Relaxed structures from a DFT study of the etch step (*Si)2(*SiCl)Si• + F2(g) → (*Si)2(*SiCl)SiF + F(g) (the dangling bond taking F from F2) on Si(100)-(2×1), with one Cl on each dimer atom

They can include metastable forms and reference structures, such as a clean host or a free molecule. Learned potentials proposed many of the starting structures, and made any amorphous part.

A slab (Cl7H16Si56, net moment 1 μB), relaxed in r2SCAN+rVV10 with the first 32 atoms held:
79
Lattice="10.8715 0 0 0 10.8715 0 0 0 25" pbc="T T F"
H 0.805 0.805 6.004
H 6.24 0.804 6
H 1.913 1.913 6.004
H 7.35 1.914 6
H 3.523 3.523 6.004
H 8.958 3.522 6
H 4.63 4.63 6.004
H 10.068 4.632 6
H 0.804 6.24 6
H 6.241 6.241 6.004
H 1.914 7.35 6
H 7.348 7.348 6.004
H 3.522 8.958 6
H 8.959 8.959 6.004
H 4.632 10.068 6
H 10.066 10.066 6.004
Si 0 0 6.927
Si 5.436 0 6.927
Si 2.718 2.718 6.927
Si 8.154 2.718 6.927
Si 0 5.436 6.927
Si 5.436 5.436 6.927
Si 2.718 8.154 6.927
Si 8.154 8.154 6.927
Si 4.077 1.359 8.286
Si 9.513 1.359 8.286
Si 1.359 4.077 8.286
Si 6.795 4.077 8.286
Si 4.077 6.795 8.286
Si 9.513 6.795 8.286
Si 1.359 9.513 8.286
Si 6.795 9.513 8.286
Si 8.131 0.023 9.643
Si 5.456 2.698 9.644
Si 10.85 2.738 9.642
Si 8.177 5.413 9.642
Si 2.696 5.457 9.642
Si 0.02 8.134 9.643
Si 5.415 8.175 9.642
Si 2.741 10.848 9.642
Si 1.358 1.356 10.92
Si 4.075 4.078 10.925
Si 6.797 6.795 10.92
Si 9.51 9.515 10.924
Si 6.794 1.36 11.078
Si 9.513 4.073 11.077
Si 1.358 6.795 11.074
Si 4.08 9.512 11.077
Si 10.868 0.004 12.245
Si 2.715 2.718 12.243
Si 5.436 5.438 12.243
Si 8.15 8.157 12.245
Si 5.436 0.002 12.477
Si 8.152 2.718 12.477
Si -0.001 5.436 12.47
Si 2.717 8.154 12.47
Si 9.576 1.293 13.732
Si 4.008 1.427 13.724
Si 1.423 4.016 13.723
Si 6.727 4.146 13.724
Si 4.138 6.73 13.723
Si 9.445 6.859 13.719
Si 6.86 9.449 13.732
Si 1.294 9.58 13.719
Si 2.212 0.504 14.935
Si 0.505 2.219 14.935
Si 4.928 3.226 14.937
Si 3.231 4.922 14.901
Si 7.649 5.942 14.935
Si 5.934 7.649 14.935
Si 10.376 8.649 14.929
Si 8.664 10.361 14.945
Cl 2.706 0.008 16.872
Cl 0.04 2.74 16.875
Cl 5.46 2.694 16.858
Cl 8.145 5.448 16.872
Cl 0.03 8.123 16.853
Cl 5.412 8.114 16.875
Cl 8.179 10.845 16.886

A slab (Cl7FH16Si56), relaxed in r2SCAN+rVV10 with the first 32 atoms held:
80
Lattice="10.8715 0 0 0 10.8715 0 0 0 25" pbc="T T F"
H 0.805 0.805 6.004
H 6.24 0.804 6
H 1.913 1.913 6.004
H 7.35 1.914 6
H 3.523 3.523 6.004
H 8.958 3.522 6
H 4.63 4.63 6.004
H 10.068 4.632 6
H 0.804 6.24 6
H 6.241 6.241 6.004
H 1.914 7.35 6
H 7.348 7.348 6.004
H 3.522 8.958 6
H 8.959 8.959 6.004
H 4.632 10.068 6
H 10.066 10.066 6.004
Si 0 0 6.927
Si 5.436 0 6.927
Si 2.718 2.718 6.927
Si 8.154 2.718 6.927
Si 0 5.436 6.927
Si 5.436 5.436 6.927
Si 2.718 8.154 6.927
Si 8.154 8.154 6.927
Si 4.077 1.359 8.286
Si 9.513 1.359 8.286
Si 1.359 4.077 8.286
Si 6.795 4.077 8.286
Si 4.077 6.795 8.286
Si 9.513 6.795 8.286
Si 1.359 9.513 8.286
Si 6.795 9.513 8.286
Si 8.132 0.022 9.642
Si 5.459 2.695 9.642
Si 10.85 2.74 9.642
Si 8.174 5.414 9.643
Si 2.696 5.457 9.642
Si 0.021 8.133 9.643
Si 5.414 8.175 9.642
Si 2.739 10.851 9.643
Si 1.359 1.361 10.924
Si 4.078 4.076 10.92
Si 6.792 6.794 10.924
Si 9.512 9.513 10.923
Si 6.796 1.357 11.078
Si 9.511 4.075 11.076
Si 1.359 6.795 11.075
Si 4.079 9.514 11.076
Si -0.001 0.002 12.245
Si 2.722 2.72 12.245
Si 5.434 5.432 12.246
Si 8.151 8.154 12.245
Si 8.156 2.715 12.476
Si 10.87 5.434 12.468
Si 2.719 8.155 12.468
Si 5.439 10.87 12.476
Si 9.579 1.291 13.733
Si 4.015 1.424 13.725
Si 1.423 4.015 13.723
Si 6.73 4.138 13.725
Si 4.139 6.731 13.723
Si 9.447 6.858 13.719
Si 6.863 9.446 13.733
Si 1.296 9.578 13.719
Si 2.217 0.502 14.935
Si 0.51 2.216 14.936
Si 4.932 3.221 14.94
Si 3.223 4.931 14.935
Si 7.652 5.937 14.935
Si 5.938 7.644 14.936
Si 10.378 8.647 14.933
Si 8.665 10.36 14.945
F 2.834 5.319 16.44
Cl 2.713 0.003 16.869
Cl 0.044 2.738 16.872
Cl 5.418 2.735 16.882
Cl 8.15 5.441 16.87
Cl 0.035 8.119 16.852
Cl 5.416 8.11 16.873
Cl 8.173 10.852 16.883
